Relaxed structures from a DFT study of these cases:
- bulk polar (Pca21) Hf0.5Zr0.5O2; ordered alloy, stress-free
- bulk bcc W; stress-free
- a shorted capacitor of polar (Pca21) Hf0.5Zr0.5O2 (001) between W(110) electrodes; 8 cation planes thick, ordered alloy, bcc W strained to fit the film, abrupt single-domain model

They can include metastable forms, forms that only their symmetry keeps from distorting, and reference structures, such as a clean host or a free molecule. Many lattices were held, and may come from another functional. Learned potentials proposed many of the starting structures, and made any amorphous part.

A periodic stack of film and electrode (21 Hf, 96 O, 6 Ti, 55 W and 21 Zr atoms), relaxed in r2SCAN+rVV10 with its third lattice vector free:
199
Lattice="5.2453 0 0 0.0046 15.1053 0 2.3138 -2.8528 31.3899" pbc="T T T"
Zr 2.536 7.533 0.006
Hf 5.11 10.023 0.068
O 3.382 0.936 0.649
O 0.765 6.613 0.586
O 3.39 10.994 0.626
O 0.763 1.554 0.745
O 3.448 5.969 0.768
O 0.819 11.623 0.793
O 1.412 8.982 1.098
O 4.019 13.603 1.131
O 4.011 3.524 1.178
O 1.366 4.035 1.18
O 4.045 8.609 1.187
O 1.381 14.095 1.152
Zr 2.779 -0.048 2.462
Hf 5.416 2.609 2.487
Zr 2.797 4.924 2.52
Hf 5.411 7.604 2.454
Zr 2.768 10.015 2.469
Hf 5.416 12.706 2.483
O 1.932 6.663 3.121
O 4.546 10.988 3.143
O 4.557 0.916 3.177
O 1.935 1.648 3.18
O 4.57 5.938 3.203
O 1.923 11.709 3.187
O 3.873 3.568 3.743
O 1.222 3.984 3.743
O 3.841 8.622 3.698
O 1.192 9.007 3.67
O 3.854 13.665 3.702
O 1.218 14.07 3.713
Hf 5.07 -0.084 5.003
Zr 2.449 2.603 5.04
Hf 5.076 4.94 5.031
Zr 2.454 7.633 4.995
Hf 5.069 9.98 4.981
Zr 2.454 12.679 5.014
O 3.31 10.944 5.643
O 3.308 0.879 5.672
O 0.677 1.621 5.704
O 3.298 5.904 5.654
O 0.679 6.659 5.672
O 0.67 11.695 5.667
O 4.022 8.601 6.238
O 1.376 9.022 6.223
O 4.023 13.645 6.248
O 1.375 14.06 6.248
O 4.015 3.568 6.278
O 1.372 3.987 6.281
Zr 2.782 -0.077 7.538
Hf 5.417 7.653 7.521
Zr 2.791 9.985 7.521
Hf 5.411 12.682 7.519
Hf 5.416 2.626 7.551
Zr 2.795 4.965 7.558
O 1.948 11.733 8.142
O 4.563 0.91 8.212
O 1.935 1.654 8.203
O 4.585 5.923 8.181
O 1.95 6.705 8.153
O 4.569 10.962 8.174
O 3.878 3.575 8.805
O 1.23 3.996 8.814
O 3.872 8.604 8.773
O 1.227 9.035 8.768
O 3.866 13.65 8.775
O 1.222 14.063 8.772
Hf 5.074 -0.084 10.038
Hf 5.062 9.972 10.04
Zr 2.444 12.662 10.041
Zr 2.457 2.627 10.084
Hf 5.069 4.953 10.076
Zr 2.442 7.645 10.064
O 3.268 5.874 10.64
O 3.275 10.921 10.644
O 5.881 11.73 10.65
O 3.31 0.881 10.706
O 5.89 6.703 10.659
O 5.931 1.618 10.766
O 4.015 3.557 11.339
O 1.372 3.999 11.346
O 4 8.598 11.307
O 1.349 9.048 11.3
O 4.012 13.653 11.296
O 1.364 14.064 11.295
Zr 2.777 -0.086 12.547
Hf 5.405 12.676 12.533
Hf 5.445 2.633 12.598
Zr 2.809 5 12.6
Hf 5.43 7.665 12.573
Zr 2.797 9.983 12.578
O 2.02 6.793 13.049
O 4.668 5.845 13.07
O 4.607 10.921 13.114
O 1.977 11.798 13.064
O 1.987 1.67 13.236
O 4.551 0.919 13.303
O 1.224 -1.02 13.838
O 3.897 8.571 13.829
O 1.252 9.081 13.83
O 3.863 13.648 13.82
O 3.946 3.569 13.862
O 1.276 4.001 13.888
Hf 5.09 5.045 15.049
Zr 2.374 12.588 15.027
Hf 5.013 -0.158 15.066
Zr 2.575 2.622 15.071
Zr 2.411 7.688 15.093
Hf 5.023 9.967 15.058
O 3.187 5.813 15.339
O 5.778 6.874 15.339
O 3.121 10.784 15.396
O 5.763 11.786 15.523
O 5.977 1.635 15.647
O 3.398 0.923 15.917
O 3.855 13.605 16.324
O 1.232 -1.107 16.439
O 4.083 3.611 16.436
O 1.474 4.019 16.431
O 3.927 8.612 16.411
O 1.243 9.114 16.402
Ti 5.568 2.673 17.161
Ti 2.678 -0.282 17.399
Ti 2.873 5.205 17.361
Ti 5.42 7.719 17.409
Ti 2.773 9.883 17.435
Ti 5.233 12.647 17.414
O 1.969 6.867 17.543
O 4.646 5.925 17.598
O 4.052 11.216 17.737
O 1.698 1.226 18.048
O 1.408 11.341 18.1
O 4.557 1.826 18.537
W 1.972 7.199 19.613
W 5.825 0.257 19.665
W 4.742 5.782 19.652
W 3.506 -1.119 19.831
W 2.859 1.737 19.768
W 4.312 8.569 19.823
W 6.653 9.917 19.765
W 3.941 11.312 19.764
W 6.415 12.671 19.767
W 2.379 4.449 19.878
W 5.262 3.159 19.968
W 1.945 -0.36 21.932
W 4.324 0.991 21.938
W 5.776 7.865 21.933
W 2.906 9.236 21.946
W 4.848 -1.751 21.972
W 6.697 2.365 21.973
W 3.84 3.776 22.005
W 6.245 5.181 21.993
W 3.38 6.512 21.964
W 5.319 10.623 21.973
W 2.448 11.975 21.972
W 3.392 -1.058 24.158
W 5.768 0.313 24.152
W 2.906 1.696 24.165
W 5.273 3.069 24.185
W 2.413 4.444 24.197
W 4.814 5.82 24.174
W 1.973 7.203 24.172
W 4.349 8.56 24.179
W 6.732 9.923 24.18
W 3.879 11.292 24.175
W 6.266 12.673 24.168
W 1.968 -0.376 26.344
W 4.797 -1.757 26.36
W 4.338 0.991 26.35
W 6.701 2.382 26.392
W 3.853 3.768 26.408
W 6.24 5.095 26.42
W 3.377 6.472 26.38
W 5.767 7.855 26.382
W 2.925 9.27 26.414
W 5.301 10.623 26.403
W 2.425 11.987 26.41
W 5.734 0.217 28.437
W 2.963 1.73 28.442
W 4.433 8.504 28.446
W 6.21 -2.349 28.51
W 7.263 7.204 28.512
W 3.292 -1.066 28.619
W 5.31 2.963 28.638
W 4.777 5.675 28.616
W 3.849 11.415 28.613
W 2.347 4.29 28.661
W 6.724 9.836 28.658
O 3.676 7.139 29.867
O 6.518 5.874 29.968
O 5.677 11.351 29.974
O 3.006 0.507 30.133
O 5.606 1.379 30.159
O 2.903 10.531 30.216
Zr 4.725 -0.24 31.341
Hf 7.357 2.055 31.325
Zr 4.747 9.812 31.321
Hf 7.384 12.193 31.36

A periodic stack of film and electrode (21 Hf, 96 O, 6 Ti, 55 W and 21 Zr atoms), relaxed in r2SCAN+rVV10 with its third lattice vector free:
199
Lattice="5.2453 0 0 0.0046 15.1053 0 -0.9046 7.282 31.6845" pbc="T T T"
Ti 2.527 7.66 0.179
Ti 5.093 5.105 0.37
O 3.148 1.135 0.696
O 3.447 6.139 0.721
O 3.235 11.142 0.735
O 0.527 11.534 0.67
O 0.589 1.529 0.754
O 0.848 6.597 0.758
O 1.37 3.954 1.051
O 4.067 3.728 1.177
O 4.204 8.79 1.171
O 1.778 13.697 1.163
O 4.414 14.1 1.193
O 1.646 8.846 1.31
Hf 0.179 12.732 2.425
Hf 0.096 2.656 2.509
Zr 2.75 4.994 2.457
Hf 0.219 7.727 2.492
Zr 2.773 15.034 2.451
Zr 2.813 10.033 2.554
O 4.566 5.977 3.129
O 4.453 1.015 3.247
O 1.85 1.649 3.159
O 1.921 6.674 3.243
O 4.542 11.058 3.226
O 1.868 11.707 3.212
O 3.804 3.651 3.709
O 1.176 4.021 3.673
O 3.88 8.631 3.739
O 3.843 13.668 3.674
O 1.191 14.117 3.667
O 1.225 9.069 3.772
Zr 2.436 2.608 4.983
Hf 5.07 5.005 4.986
Zr 2.452 7.678 5.046
Hf 5.076 10.033 5.028
Zr 2.444 12.696 4.997
Hf 5.056 15.052 4.986
O 0.664 1.642 5.692
O 3.324 5.963 5.677
O 0.678 6.688 5.722
O 3.3 10.988 5.688
O 0.681 11.722 5.727
O 3.299 16.02 5.686
O 4.026 3.615 6.232
O 1.382 4.013 6.218
O 4.019 13.677 6.237
O 1.373 14.087 6.229
O 4.023 8.655 6.28
O 1.373 9.057 6.29
Hf 0.154 2.656 7.51
Zr 2.78 4.995 7.52
Hf 0.16 12.726 7.529
Zr 2.777 15.062 7.527
Hf 0.166 7.695 7.553
Zr 2.787 10.032 7.561
O 4.554 5.981 8.215
O 1.935 6.726 8.197
O 4.561 11.016 8.229
O 1.931 11.763 8.195
O 4.553 16.054 8.206
O 1.927 16.793 8.176
O 3.853 3.621 8.77
O 1.207 4.032 8.764
O 3.865 8.652 8.811
O 1.22 9.066 8.82
O 3.855 13.689 8.777
O 1.212 14.101 8.775
Zr 2.442 2.647 10.039
Hf -0.181 4.993 10.043
Hf -0.182 15.055 10.038
Zr 2.444 7.686 10.084
Hf -0.182 10.014 10.079
Zr 2.446 12.708 10.06
O 3.289 5.943 10.696
O 0.661 6.71 10.733
O 3.286 10.971 10.712
O 0.658 11.744 10.714
O 3.292 16.017 10.694
O 0.663 16.775 10.706
O 4.005 3.612 11.302
O 1.367 4.028 11.293
O 4.008 8.637 11.344
O 4.013 13.679 11.305
O 1.363 14.097 11.303
O 1.361 9.067 11.358
Hf 0.164 17.759 12.54
Zr 2.783 5.004 12.573
Hf 0.178 7.693 12.602
Zr 2.801 10.035 12.615
Hf 0.165 12.713 12.564
Zr 2.788 15.055 12.564
O 4.598 5.932 13.193
O 1.97 6.762 13.197
O 4.608 10.962 13.205
O 1.966 11.803 13.165
O 4.57 16.035 13.212
O 1.934 16.8 13.18
O 3.873 3.591 13.843
O 1.227 4.023 13.816
O 3.868 13.666 13.829
O 1.217 14.112 13.836
O 3.9 8.622 13.88
O 1.253 9.083 13.919
Hf -0.192 4.95 15.05
Zr 2.444 7.699 15.132
Hf -0.192 10.025 15.121
Zr 2.403 12.756 15.084
Hf -0.213 15.054 15.073
Zr 2.436 17.693 15.059
O 3.299 5.925 15.616
O 0.647 6.723 15.643
O 3.244 10.974 15.574
O 0.641 11.777 15.624
O 3.23 15.948 15.64
O 0.623 16.766 15.735
O 1.338 3.93 16.341
O 3.934 8.723 16.421
O 3.971 13.644 16.384
O 1.263 14.163 16.408
O 3.942 18.743 16.424
O 1.295 9.005 16.563
Hf 0.012 7.559 17.529
Zr 2.689 4.988 17.571
Zr 2.749 10.198 17.552
Hf 0.169 12.743 17.573
Hf 0.124 17.781 17.56
Zr 2.822 14.885 17.659
O -0.504 10.862 17.924
O 2.121 12.125 17.887
O 0.752 5.722 18.002
O 3.33 6.868 18.03
O 4.118 16.336 18.091
O 1.482 16.417 18.487
W 0.706 5.412 20.001
W 3.193 6.868 20.042
W -0.359 10.849 19.984
W 2.119 12.341 19.987
W 4.058 16.449 20.142
W 1.317 17.821 20.144
W 4.442 13.684 20.165
W 1.524 15.039 20.165
W 3.647 19.18 20.185
W 0.249 8.202 20.312
W 2.585 9.552 20.298
W 3.551 11.638 22.319
W 0.685 12.97 22.289
W 3.056 14.369 22.313
W 0.214 15.762 22.328
W 2.598 17.12 22.339
W -0.237 18.509 22.332
W 2.141 19.884 22.32
W 4.518 6.125 22.358
W 1.649 7.462 22.365
W 4.032 8.879 22.366
W 1.168 10.289 22.352
W -0.253 10.937 24.528
W 2.146 12.321 24.515
W 4.521 13.686 24.517
W 1.638 15.053 24.523
W 4.023 16.448 24.542
W 1.162 17.825 24.545
W 3.538 19.179 24.542
W 3.08 6.815 24.552
W 0.228 8.19 24.569
W 2.607 9.562 24.551
W 0.682 20.539 24.551
W 0.691 12.97 26.729
W 3.102 14.387 26.716
W 0.22 15.768 26.728
W 1.615 7.484 26.772
W 4.033 8.876 26.765
W 1.182 10.255 26.76
W 3.55 11.602 26.755
W 2.559 17.115 26.761
W -0.302 18.481 26.796
W 2.11 19.861 26.768
W 4.482 21.222 26.756
W -0.618 13.694 28.798
W 1.668 14.94 28.849
W 3.094 6.848 28.948
W 0.212 8.208 28.917
W 2.253 12.377 28.899
W 3.977 16.388 28.928
W 2.571 9.437 28.976
W -0.177 10.803 28.981
W 1.009 17.847 28.96
W 3.318 19.111 28.976
W 0.587 20.427 28.993
O 1.583 11.019 30.232
O 4.008 12.292 30.215
O 2.347 20.6 30.307
O -0.432 21.811 30.263
O 2.629 15.781 30.491
O 0.051 16.879 30.519
Ti 1.18 9.73 31.592
Ti 3.815 17.425 31.565
Ti 1.209 19.627 31.645
Ti 3.792 7.61 31.659
